Relaxed structures from a DFT study of the aqueous oxidation of the Si-H bond of Si(SiH3)(OH)2-H (a cluster model of silicon) by H2O2; 3 further explicit waters, multistep oxidation

They can include metastable forms and fragments. Learned potentials proposed many of the starting structures.

The reactants' complex (14 H, 7 O and 2 Si atoms, singlet), relaxed in B3LYP-D4 in a continuum of water:
23
pbc="F F F"
O 0.735 0.7 -1.217
Si -0.515 -0.341 -1.534
O -1.467 -0.561 -0.188
Si 0.336 -2.417 -2.242
H -1.381 0.334 -2.524
O -1.175 1.758 2.071
O -2.392 1.563 1.323
O -0.018 -0.752 2.09
O 0.301 3.009 0.246
O 2.321 -0.308 0.684
H 1.428 0.35 -0.585
H -0.39 0.145 2.27
H 1.156 -3.02 -1.156
H -0.77 -3.356 -2.571
H 1.194 -2.257 -3.446
H -0.611 2.292 1.435
H -2.16 0.809 0.722
H 2.743 -1.147 0.443
H -0.154 -1.272 2.897
H 0.444 2.258 -0.377
H -0.204 3.665 -0.258
H -1.006 -0.896 0.622
H 1.587 -0.554 1.296

The products' complex (14 H, 7 O and 2 Si atoms, singlet), relaxed in B3LYP-D4 in a continuum of water:
23
pbc="F F F"
O 1.114 0.249 -1.351
Si -0.437 0.783 -1.377
O -1.359 0.005 -0.256
Si -0.625 3.068 -0.886
H -1.773 0.711 -3.219
O 1.344 -2.955 0.715
O -0.894 0.429 -2.925
O 1.952 -0.311 1.176
O -0.389 0.429 2.342
O -1.217 -2.638 -0.156
H 1.515 0.087 -0.46
H -1.346 -1 -0.249
H 0.217 3.871 -1.812
H -2.033 3.532 -1.014
H -0.173 3.332 0.506
H 1.641 -2.043 0.947
H 1.399 -3.457 1.543
H -0.861 0.333 1.485
H 2.766 0.036 1.571
H -0.482 1.366 2.574
H 1.2 0.029 1.727
H -0.288 -2.806 0.152
H -1.272 -3.048 -1.033

An intermediate (14 H, 7 O and 2 Si atoms, singlet), relaxed in B3LYP-D4 in a continuum of water:
23
pbc="F F F"
O 1.42 0.096 0.413
Si 0.279 0.456 -1.191
O 0.488 -1.192 -1.504
Si -1.523 1.006 0.221
H 1.348 1.428 -1.527
O -0.466 0.876 -2.746
O -1.704 0.131 -2.942
O -0.398 -3.167 0.202
O 2.196 2.336 1.655
O 0.586 -1.65 2.225
H 1.725 0.925 0.878
H 1.476 2.987 1.613
H -2.623 1.726 -0.477
H -1.063 1.88 1.337
H -2.108 -0.214 0.844
H 0.146 -1.461 -2.371
H -2.359 0.846 -3.029
H -1.366 -3.191 0.146
H -0.12 -2.481 -0.451
H 1.108 -0.545 1.123
H 2.944 2.77 1.212
H -0.128 -1.283 2.768
H 0.142 -2.279 1.6

An intermediate (14 H, 7 O and 2 Si atoms, singlet), relaxed in B3LYP-D4 in a continuum of water:
23
pbc="F F F"
O 0.588 -1.366 0.061
Si -0.239 -0.786 -1.333
O 0.369 -2.007 -2.424
Si 0.825 0.901 -2.614
H -1.656 -1.285 -1.388
O -0.905 0.666 -0.392
O -1.994 0.356 0.537
O -1.23 -0.313 3.105
O 1.147 -0.075 2.163
O 0.668 2.227 1.15
H 1.141 -2.142 -0.116
H -0.102 -2.853 -2.387
H 1.088 2.185 -1.906
H 2.137 0.432 -3.148
H -0.012 1.243 -3.803
H 1.371 2.634 0.621
H -2.535 -0.28 0.025
H -1.603 -0.151 2.205
H -1.49 -1.219 3.336
H 1.098 0.898 1.837
H 0.987 -0.628 1.299
H 0.073 1.771 0.494
H 0.273 -0.208 2.679
